Relaxed structures from a DFT study of NH2 adsorbed on Ru(0001) precovered with 1.3 (Cp) per nm²

They can include metastable forms and reference structures, such as a clean host or a free molecule. Learned potentials proposed many of the starting structures, and made any amorphous part.

A slab (C10H12NRu100), relaxed in rev-vdW-DF2 with the first 50 atoms held:
123
Lattice="13.5531 0 0 -6.7765 11.7373 0 0 0 22.5" pbc="T T F"
Ru 0 1.565 6
Ru 2.711 1.565 6
Ru 5.421 1.565 6
Ru 8.132 1.565 6
Ru 10.842 1.565 6
Ru -1.355 3.912 6
Ru 1.355 3.912 6
Ru 4.066 3.912 6
Ru 6.777 3.912 6
Ru 9.487 3.912 6
Ru -2.711 6.26 6
Ru 0 6.26 6
Ru 2.711 6.26 6
Ru 5.421 6.26 6
Ru 8.132 6.26 6
Ru -4.066 8.607 6
Ru -1.355 8.607 6
Ru 1.355 8.607 6
Ru 4.066 8.607 6
Ru 6.776 8.607 6
Ru -5.421 10.955 6
Ru -2.711 10.955 6
Ru 0 10.955 6
Ru 2.711 10.955 6
Ru 5.421 10.955 6
Ru 1.355 0.782 8.138
Ru 4.066 0.782 8.138
Ru 6.777 0.782 8.138
Ru 9.487 0.782 8.138
Ru 12.198 0.782 8.138
Ru 0 3.13 8.138
Ru 2.711 3.13 8.138
Ru 5.421 3.13 8.138
Ru 8.132 3.13 8.138
Ru 10.843 3.13 8.138
Ru -1.355 5.477 8.138
Ru 1.355 5.477 8.138
Ru 4.066 5.477 8.138
Ru 6.777 5.477 8.138
Ru 9.487 5.477 8.138
Ru -2.711 7.825 8.138
Ru 0 7.825 8.138
Ru 2.711 7.825 8.138
Ru 5.421 7.825 8.138
Ru 8.132 7.825 8.138
Ru -4.066 10.172 8.138
Ru -1.355 10.172 8.138
Ru 1.355 10.172 8.138
Ru 4.066 10.172 8.138
Ru 6.777 10.172 8.138
Ru 2.709 10.952 10.245
Ru 0.001 1.565 10.281
Ru 2.709 1.555 10.269
Ru 5.413 1.565 10.258
Ru 8.137 1.573 10.274
Ru 10.849 1.567 10.263
Ru -1.353 3.914 10.275
Ru 1.352 3.913 10.281
Ru 4.074 3.91 10.27
Ru 6.791 3.915 10.276
Ru 9.492 3.916 10.286
Ru -2.708 6.265 10.276
Ru -0.004 6.262 10.27
Ru 2.708 6.267 10.276
Ru 5.431 6.266 10.267
Ru 8.135 6.254 10.274
Ru -4.055 8.61 10.277
Ru -1.354 8.604 10.281
Ru 1.355 8.601 10.276
Ru 4.068 8.611 10.275
Ru 6.767 8.612 10.275
Ru -5.419 10.958 10.271
Ru -2.71 10.954 10.265
Ru -0.004 10.956 10.277
Ru 5.419 10.954 10.269
Ru 1.369 0.773 12.329
Ru 6.773 0.772 12.339
Ru 9.509 0.788 12.348
Ru 0.024 3.147 12.334
Ru 2.669 3.145 12.319
Ru 8.168 3.182 12.336
Ru 10.841 3.163 12.334
Ru -1.358 5.478 12.339
Ru 1.353 5.478 12.341
Ru 4.007 5.469 12.308
Ru 9.504 5.477 12.344
Ru -2.702 7.825 12.347
Ru 0.021 7.827 12.343
Ru 2.692 7.794 12.331
Ru 8.192 7.855 12.305
Ru -1.356 10.129 12.324
Ru 1.338 10.135 12.326
Ru -4.079 10.17 12.336
Ru 6.816 10.172 12.329
Ru 4.06 0.781 12.436
Ru 12.227 0.793 12.425
Ru 5.408 3.139 12.357
Ru 6.776 5.527 12.394
Ru 5.449 7.774 12.388
Ru 4.077 10.152 12.386
N 6.142 6.666 14.062
C 6.479 2.238 14.427
C 4.967 0.449 14.541
C 9.939 0.728 14.469
C 6.399 0.787 14.471
C 11.353 1.139 14.52
C 5.147 2.799 14.496
C 4.52 10.519 14.503
C 3.161 11.005 14.457
C 5.401 11.705 14.536
C 4.209 1.663 14.553
H 7.376 2.805 14.706
H 5.413 6.27 14.665
H 6.87 7.067 14.663
H 2.304 10.402 14.773
H 11.669 2.111 14.902
H -2.172 11.235 14.929
H 7.151 0.175 14.972
H 9.172 1.296 14.999
H 3.203 1.751 14.961
H 4.934 3.752 14.981
H 4.793 9.569 14.964
H 6.409 11.679 14.951

A slab (C10H12NRu100), relaxed in rev-vdW-DF2 with the first 50 atoms held:
123
Lattice="13.5531 0 0 -6.7765 11.7373 0 0 0 22.5" pbc="T T F"
Ru 0 1.565 6
Ru 2.711 1.565 6
Ru 5.421 1.565 6
Ru 8.132 1.565 6
Ru 10.842 1.565 6
Ru -1.355 3.912 6
Ru 1.355 3.912 6
Ru 4.066 3.912 6
Ru 6.777 3.912 6
Ru 9.487 3.912 6
Ru -2.711 6.26 6
Ru 0 6.26 6
Ru 2.711 6.26 6
Ru 5.421 6.26 6
Ru 8.132 6.26 6
Ru -4.066 8.607 6
Ru -1.355 8.607 6
Ru 1.355 8.607 6
Ru 4.066 8.607 6
Ru 6.776 8.607 6
Ru -5.421 10.955 6
Ru -2.711 10.955 6
Ru 0 10.955 6
Ru 2.711 10.955 6
Ru 5.421 10.955 6
Ru 1.355 0.782 8.138
Ru 4.066 0.782 8.138
Ru 6.777 0.782 8.138
Ru 9.487 0.782 8.138
Ru 12.198 0.782 8.138
Ru 0 3.13 8.138
Ru 2.711 3.13 8.138
Ru 5.421 3.13 8.138
Ru 8.132 3.13 8.138
Ru 10.843 3.13 8.138
Ru -1.355 5.477 8.138
Ru 1.355 5.477 8.138
Ru 4.066 5.477 8.138
Ru 6.777 5.477 8.138
Ru 9.487 5.477 8.138
Ru -2.711 7.825 8.138
Ru 0 7.825 8.138
Ru 2.711 7.825 8.138
Ru 5.421 7.825 8.138
Ru 8.132 7.825 8.138
Ru -4.066 10.172 8.138
Ru -1.355 10.172 8.138
Ru 1.355 10.172 8.138
Ru 4.066 10.172 8.138
Ru 6.777 10.172 8.138
Ru 10.842 1.565 10.245
Ru -0.002 1.563 10.27
Ru 2.711 1.562 10.269
Ru 5.419 1.559 10.266
Ru 8.126 1.568 10.274
Ru -1.352 3.913 10.261
Ru 1.355 3.912 10.282
Ru 4.066 3.897 10.271
Ru 6.768 3.913 10.261
Ru 9.491 3.919 10.268
Ru -2.707 6.263 10.289
Ru 0 6.263 10.273
Ru 2.7 6.271 10.286
Ru 5.433 6.267 10.272
Ru 8.138 6.268 10.272
Ru -4.062 8.609 10.281
Ru -1.356 8.61 10.277
Ru 1.346 8.605 10.266
Ru 4.065 8.601 10.276
Ru 6.788 8.605 10.269
Ru 2.705 10.946 10.271
Ru -5.425 10.955 10.277
Ru -2.708 10.953 10.277
Ru -0.005 10.953 10.283
Ru 5.425 10.952 10.272
Ru 6.776 0.733 12.327
Ru 9.469 0.746 12.323
Ru 1.383 0.759 12.328
Ru 4.05 0.767 12.336
Ru 2.721 3.121 12.328
Ru 8.128 3.118 12.342
Ru 10.861 3.138 12.347
Ru 4.032 5.43 12.29
Ru -1.353 5.509 12.333
Ru 1.369 5.484 12.337
Ru 9.516 5.522 12.335
Ru -2.714 7.826 12.345
Ru 0.011 7.818 12.338
Ru 8.137 7.858 12.34
Ru -4.061 10.167 12.341
Ru -1.357 10.169 12.345
Ru 1.359 10.183 12.334
Ru 4.058 10.206 12.307
Ru 6.789 10.155 12.329
Ru 12.201 0.765 12.403
Ru 0.032 3.141 12.42
Ru 5.416 3.113 12.44
Ru 6.774 5.488 12.365
Ru 2.74 7.822 12.409
Ru 5.376 7.837 12.389
N 4.066 7.762 14.058
C 7.857 4.547 14.435
C 12.696 1.143 14.518
C 11.33 1.6 14.476
C 0.003 2.344 14.535
C 6.311 2.784 14.538
C 7.75 3.099 14.475
C 11.303 3.062 14.466
C -0.844 3.499 14.511
C 6.535 5.134 14.496
C 5.576 4.015 14.552
H 8.762 5.099 14.714
H 4.03 6.926 14.651
H 4.045 8.581 14.673
H 10.484 0.989 14.801
H 5.932 1.845 14.942
H 1.012 2.338 14.949
H -0.546 4.48 14.883
H 12.996 0.201 14.979
H 8.492 2.47 14.969
H 10.531 3.617 15.003
H 4.573 4.112 14.968
H 6.352 6.1 14.97

A slab (C10H12NRu100), relaxed in rev-vdW-DF2 with the first 50 atoms held:
123
Lattice="13.5531 0 0 -6.7765 11.7373 0 0 0 22.5" pbc="T T F"
Ru 0 1.565 6
Ru 2.711 1.565 6
Ru 5.421 1.565 6
Ru 8.132 1.565 6
Ru 10.842 1.565 6
Ru -1.355 3.912 6
Ru 1.355 3.912 6
Ru 4.066 3.912 6
Ru 6.777 3.912 6
Ru 9.487 3.912 6
Ru -2.711 6.26 6
Ru 0 6.26 6
Ru 2.711 6.26 6
Ru 5.421 6.26 6
Ru 8.132 6.26 6
Ru -4.066 8.607 6
Ru -1.355 8.607 6
Ru 1.355 8.607 6
Ru 4.066 8.607 6
Ru 6.776 8.607 6
Ru -5.421 10.955 6
Ru -2.711 10.955 6
Ru 0 10.955 6
Ru 2.711 10.955 6
Ru 5.421 10.955 6
Ru 1.355 0.782 8.138
Ru 4.066 0.782 8.138
Ru 6.777 0.782 8.138
Ru 9.487 0.782 8.138
Ru 12.198 0.782 8.138
Ru 0 3.13 8.138
Ru 2.711 3.13 8.138
Ru 5.421 3.13 8.138
Ru 8.132 3.13 8.138
Ru 10.843 3.13 8.138
Ru -1.355 5.477 8.138
Ru 1.355 5.477 8.138
Ru 4.066 5.477 8.138
Ru 6.777 5.477 8.138
Ru 9.487 5.477 8.138
Ru -2.711 7.825 8.138
Ru 0 7.825 8.138
Ru 2.711 7.825 8.138
Ru 5.421 7.825 8.138
Ru 8.132 7.825 8.138
Ru -4.066 10.172 8.138
Ru -1.355 10.172 8.138
Ru 1.355 10.172 8.138
Ru 4.066 10.172 8.138
Ru 6.777 10.172 8.138
Ru 2.704 10.949 10.247
Ru 0.004 1.565 10.274
Ru 2.706 1.575 10.276
Ru 5.427 1.573 10.275
Ru 8.13 1.566 10.276
Ru 10.845 1.562 10.276
Ru -1.355 3.908 10.283
Ru 1.353 3.908 10.27
Ru 4.064 3.902 10.266
Ru 6.783 3.908 10.271
Ru 9.489 3.91 10.286
Ru -2.711 6.263 10.273
Ru 0.001 6.262 10.276
Ru 2.706 6.252 10.276
Ru 5.428 6.252 10.281
Ru 8.13 6.259 10.257
Ru -4.064 8.606 10.252
Ru -1.355 8.601 10.277
Ru 1.353 8.605 10.277
Ru 4.065 8.607 10.27
Ru 6.774 8.613 10.264
Ru -2.708 10.945 10.27
Ru -5.42 10.959 10.277
Ru -0.003 10.955 10.278
Ru 5.419 10.957 10.265
Ru 4.074 0.715 12.309
Ru 1.384 0.775 12.333
Ru 6.759 0.777 12.335
Ru 0.039 3.144 12.33
Ru 8.091 3.114 12.323
Ru 10.858 3.13 12.323
Ru -1.324 5.456 12.328
Ru 1.348 5.491 12.338
Ru 4.07 5.529 12.316
Ru 6.753 5.477 12.334
Ru 0.041 7.824 12.335
Ru 2.714 7.797 12.334
Ru 5.412 7.804 12.319
Ru -4.074 10.202 12.332
Ru -1.324 10.185 12.332
Ru 1.319 10.157 12.334
Ru 6.804 10.178 12.318
Ru 9.482 0.789 12.387
Ru 12.231 0.795 12.431
Ru 2.742 3.119 12.415
Ru 5.398 3.122 12.416
Ru 9.492 5.449 12.423
Ru -2.687 7.823 12.404
Ru 8.124 7.821 12.356
Ru 4.068 10.166 12.354
N 4.068 3.096 14.056
C 10.029 0.974 14.505
C 11.496 1.156 14.536
C 10.141 5.844 14.534
C 8.727 6.09 14.506
C -2.724 7.153 14.523
C 8.491 7.541 14.472
C -3.739 8.171 14.486
C 4.276 10.569 14.473
C 3.006 11.287 14.457
C 5.332 11.596 14.52
H 4.064 2.265 14.655
H 4.06 3.926 14.658
H -3.578 9.198 14.821
H 2.066 10.828 14.777
H 7.98 5.383 14.871
H 6.332 11.396 14.908
H 9.342 1.672 14.985
H 11.973 2.04 14.961
H 10.592 4.952 14.97
H -1.739 7.303 14.966
H 7.648 7.987 15.007
H 4.38 9.612 14.988

A slab (C10H12NRu100), relaxed in rev-vdW-DF2 with the first 50 atoms held:
123
Lattice="13.5531 0 0 -6.7765 11.7373 0 0 0 22.5" pbc="T T F"
Ru 0 1.565 6
Ru 2.711 1.565 6
Ru 5.421 1.565 6
Ru 8.132 1.565 6
Ru 10.842 1.565 6
Ru -1.355 3.912 6
Ru 1.355 3.912 6
Ru 4.066 3.912 6
Ru 6.777 3.912 6
Ru 9.487 3.912 6
Ru -2.711 6.26 6
Ru 0 6.26 6
Ru 2.711 6.26 6
Ru 5.421 6.26 6
Ru 8.132 6.26 6
Ru -4.066 8.607 6
Ru -1.355 8.607 6
Ru 1.355 8.607 6
Ru 4.066 8.607 6
Ru 6.776 8.607 6
Ru -5.421 10.955 6
Ru -2.711 10.955 6
Ru 0 10.955 6
Ru 2.711 10.955 6
Ru 5.421 10.955 6
Ru 1.355 0.782 8.138
Ru 4.066 0.782 8.138
Ru 6.777 0.782 8.138
Ru 9.487 0.782 8.138
Ru 12.198 0.782 8.138
Ru 0 3.13 8.138
Ru 2.711 3.13 8.138
Ru 5.421 3.13 8.138
Ru 8.132 3.13 8.138
Ru 10.843 3.13 8.138
Ru -1.355 5.477 8.138
Ru 1.355 5.477 8.138
Ru 4.066 5.477 8.138
Ru 6.777 5.477 8.138
Ru 9.487 5.477 8.138
Ru -2.711 7.825 8.138
Ru 0 7.825 8.138
Ru 2.711 7.825 8.138
Ru 5.421 7.825 8.138
Ru 8.132 7.825 8.138
Ru -4.066 10.172 8.138
Ru -1.355 10.172 8.138
Ru 1.355 10.172 8.138
Ru 4.066 10.172 8.138
Ru 6.777 10.172 8.138
Ru -1.365 3.906 10.246
Ru 0.001 1.565 10.283
Ru 2.716 1.558 10.277
Ru 5.434 1.562 10.265
Ru 8.132 1.566 10.281
Ru 10.839 1.568 10.269
Ru 1.354 3.913 10.271
Ru 4.068 3.907 10.269
Ru 6.778 3.912 10.278
Ru 9.484 3.91 10.272
Ru -2.712 6.26 10.287
Ru 0.001 6.26 10.27
Ru 2.706 6.269 10.279
Ru 5.431 6.268 10.278
Ru 8.129 6.261 10.278
Ru -4.068 8.607 10.278
Ru -1.356 8.61 10.28
Ru 1.351 8.605 10.261
Ru 4.068 8.602 10.272
Ru 6.786 8.605 10.256
Ru 5.423 10.948 10.278
Ru -5.423 10.95 10.272
Ru -2.71 10.953 10.261
Ru 0.008 10.962 10.265
Ru 2.71 10.953 10.273
Ru 1.316 0.759 12.32
Ru 6.832 0.794 12.343
Ru 9.491 0.785 12.342
Ru 12.194 0.756 12.333
Ru 2.738 3.13 12.321
Ru 8.128 3.132 12.341
Ru 10.808 3.112 12.333
Ru 5.431 3.153 12.334
Ru 4.097 5.419 12.298
Ru 6.794 5.457 12.346
Ru 9.456 5.485 12.337
Ru -2.741 7.803 12.321
Ru 0.042 7.84 12.321
Ru 8.104 7.809 12.331
Ru 1.382 10.171 12.327
Ru 4.06 10.234 12.32
Ru 6.762 10.172 12.329
Ru 4.06 0.793 12.365
Ru 0.002 3.127 12.364
Ru -1.358 5.48 12.37
Ru 1.38 5.483 12.431
Ru 2.768 7.844 12.397
Ru 5.402 7.825 12.411
Ru -4.073 10.162 12.433
Ru -1.342 10.151 12.366
N 4.079 7.755 14.056
C -1.014 4.155 14.447
C -1.651 11.561 14.448
C 3.811 0.435 14.496
C 0.294 3.52 14.485
C 1.289 4.61 14.529
C -0.858 5.597 14.489
C 0.594 5.866 14.527
C -3.231 9.827 14.543
C -1.785 10.116 14.491
C -3.944 11.07 14.546
H 4.106 6.913 14.641
H 6.04 0.349 14.744
H 4.097 8.573 14.673
H -1.93 3.646 14.761
H 2.289 4.471 14.942
H 1.013 6.788 14.933
H -3.636 8.897 14.947
H -4.951 11.191 14.947
H 3.637 1.393 14.989
H 0.451 2.57 14.999
H -1.584 6.241 14.99
H -1.046 9.484 14.987
